Relaxed structures: PtRh2S4

In PtRh2S4, one S atom in 16 was replaced by Se or Sb. All runs used one cell of 28 atoms, in which the atoms and the lattice relaxed.

Se substituting for S in PtRh2S4 (I41/amd), 1 in 16, relaxed in r2SCAN:
28
Lattice="4.9892 -4.9892 0 4.9791 4.9791 -0.0049 -0.0051 -0.0051 9.7511" pbc="T T T"
Pt 5.009 0.02 0.02
S 8.838 1.112 1.157
Rh 1.242 1.242 1.22
S 6.102 3.849 1.157
S 6.349 -1.374 1.291
S 3.615 1.36 1.291
Rh 3.728 3.728 1.274
Pt 2.497 -2.492 2.44
S 1.366 1.366 3.592
S 3.617 3.617 3.631
Rh 6.232 -1.249 3.653
S 3.86 -1.129 3.705
S 6.108 1.119 3.71
Rh 3.74 1.243 3.653
Pt 0.011 0.011 4.897
S 6.092 -1.131 6.01
S 3.858 1.103 6.01
Rh 3.737 -1.252 6.084
Rh 6.228 1.239 6.089
S 3.617 -3.615 6.162
S 1.374 -1.372 6.162
Pt 2.396 2.396 7.212
Rh 3.732 -3.694 8.534
Rh 1.295 -1.257 8.534
S 3.655 -1.334 8.465
S 6.353 1.363 8.456
S 1.103 1.103 8.604
Se 3.817 3.817 8.569

Se substituting for S in PtRh2S4 (I41/amd), 1 in 16, relaxed in PBEsol:
28
Lattice="4.9311 -4.9311 0 4.9274 4.9274 -0.0022 -0.0025 -0.0025 9.7336" pbc="T T T"
Pt 4.956 0.025 0.023
S 8.733 1.111 1.137
S 6.042 3.802 1.137
Rh 1.226 1.226 1.213
S 6.273 -1.353 1.305
S 3.578 1.342 1.305
Rh 3.69 3.69 1.283
Pt 2.471 -2.46 2.438
Rh 6.168 -1.227 3.647
Rh 3.704 1.237 3.647
S 1.349 1.349 3.566
S 3.588 3.588 3.615
S 3.814 -1.118 3.72
S 6.049 1.118 3.722
Pt 0.016 0.016 4.89
S 6.029 -1.121 5.98
S 3.81 1.098 5.98
Rh 3.696 -1.235 6.079
Rh 6.158 1.227 6.077
S 3.578 -3.578 6.167
S 1.354 -1.353 6.167
Pt 2.372 2.372 7.206
S 3.626 -1.305 8.435
S 6.277 1.346 8.424
Rh 3.687 -3.64 8.518
Rh 1.292 -1.244 8.518
S 1.094 1.094 8.602
Se 3.775 3.775 8.575

Sb substituting for S in PtRh2S4 (I41/amd), 1 in 16, relaxed in r2SCAN:
28
Lattice="4.9574 -4.9574 0 4.9665 4.9665 0.0004 0.0005 0.0005 9.9517" pbc="T T T"
Pt 4.983 0.026 0.045
S 8.773 1.143 1.149
S 6.101 3.815 1.149
Rh 1.217 1.217 1.255
S 6.315 -1.342 1.367
S 3.616 1.358 1.367
Rh 3.718 3.718 1.36
Pt 2.505 -2.453 2.51
S 1.36 1.36 3.627
Rh 6.231 -1.212 3.724
Rh 3.745 1.273 3.724
S 3.84 -1.117 3.822
S 6.115 1.157 3.815
S 3.645 3.645 3.755
Pt 0.049 0.049 5.007
S 6.074 -1.122 6.067
S 3.835 1.116 6.067
Rh 3.729 -1.229 6.232
Rh 6.206 1.249 6.19
S 3.601 -3.598 6.336
S 1.359 -1.356 6.336
Pt 2.281 2.281 7.288
S 3.738 -1.22 8.589
S 6.301 1.344 8.571
Rh 3.672 -3.603 8.711
Rh 1.354 -1.286 8.711
Sb 3.738 3.738 8.743
S 1.079 1.079 8.835

Sb substituting for S in PtRh2S4 (I41/amd), 1 in 16, relaxed in PBEsol:
28
Lattice="4.9022 -4.9022 0 4.9385 4.9385 0.0269 0.0269 0.0269 9.863" pbc="T T T"
Pt 4.958 0.056 0.076
Rh 1.202 1.202 1.238
S 8.694 1.156 1.16
S 6.059 3.792 1.16
S 6.261 -1.332 1.358
S 3.57 1.359 1.358
Rh 3.702 3.702 1.405
Pt 2.499 -2.404 2.506
S 1.362 1.362 3.585
Rh 6.205 -1.177 3.696
Rh 3.726 1.303 3.696
S 3.825 -1.077 3.801
S 6.073 1.171 3.792
S 3.648 3.648 3.753
Pt 0.07 0.07 4.984
S 6.027 -1.091 6.018
S 3.812 1.125 6.018
Rh 6.159 1.257 6.145
Rh 3.706 -1.196 6.2
S 8.499 1.397 6.304
S 6.299 3.597 6.304
Pt 2.29 2.29 7.238
S 3.744 -1.158 8.531
S 6.26 1.357 8.499
Rh 3.635 -3.489 8.634
Rh 1.413 -1.267 8.634
S 1.077 1.077 8.746
Sb 3.752 3.752 8.689
